Relaxed structures: Fm-3m Ag(100) on Pm-3m FeRh(100)

1 cell of Ag(100) on 1 of FeRh(100), with [01-1] along [010]; the film is strained by +3.4% and +3.4% in the plane and −4.7% along its normal. The learned potential PET-MAD placed the film on the substrate, for up to three pairs of terminations. DFT then relaxed up to 6 Å on each side of the interface, with the rest of the substrate held and the rest of the film rigid, and the same atoms of each slab alone.

The interface (6 Ag, 4 Fe and 4 Rh atoms), relaxed in r2SCAN+rVV10:
14
Lattice="2.9844 0 0 0 2.9844 0 0 0 35.84" pbc="T T F"
Rh 1.492 1.492 6.951
Fe 0 0 8.443
Rh 1.492 1.492 9.935
Fe 0 0 11.427
Rh 1.492 1.492 12.926
Fe 2.984 0 14.424
Rh 1.492 1.492 15.916
Fe 2.982 2.984 17.421
Ag 1.489 1.491 19.192
Ag 2.98 2.983 21.142
Ag 1.488 1.489 23.088
Ag 2.98 2.981 25.045
Ag 1.486 1.488 26.999
Ag 2.976 2.982 28.902

The strained slab of Fm-3m Ag(100) alone (6 Ag atoms), relaxed in r2SCAN+rVV10:
6
Lattice="2.9844 0 0 0 2.9844 0 0 0 23.04" pbc="T T F"
Ag 1.488 1.49 6.691
Ag 2.981 2.982 8.579
Ag 1.489 1.489 10.527
Ag 2.982 2.981 12.488
Ag 1.487 1.488 14.442
Ag 2.978 2.982 16.344

The interface (6 Ag, 4 Fe and 4 Rh atoms), relaxed in r2SCAN+rVV10:
14
Lattice="2.9844 0 0 0 2.9844 0 0 0 35.84" pbc="T T F"
Fe 0 0 6.943
Rh 1.492 1.492 8.435
Fe 0 0 9.928
Rh 1.492 1.492 11.42
Fe 0.001 0 12.92
Rh 1.493 1.493 14.385
Fe 0.001 0.001 15.942
Rh 1.494 1.493 17.268
Ag 0.003 0.001 19.172
Ag 1.495 1.494 21.077
Ag 0.004 0.002 23.018
Ag 1.497 1.494 24.98
Ag 0.002 0.001 26.934
Ag 1.493 1.495 28.837

The slab of Pm-3m FeRh(100) alone (4 Fe and 4 Rh atoms), relaxed in r2SCAN+rVV10:
8
Lattice="2.9844 0 0 0 2.9844 0 0 0 24" pbc="T T F"
Fe 0 0 6.777
Rh 1.492 1.492 8.27
Fe 0 0 9.762
Rh 1.492 1.492 11.254
Fe 0 0 12.754
Rh 1.492 1.492 14.217
Fe 0 0 15.791
Rh 1.492 1.492 17.099
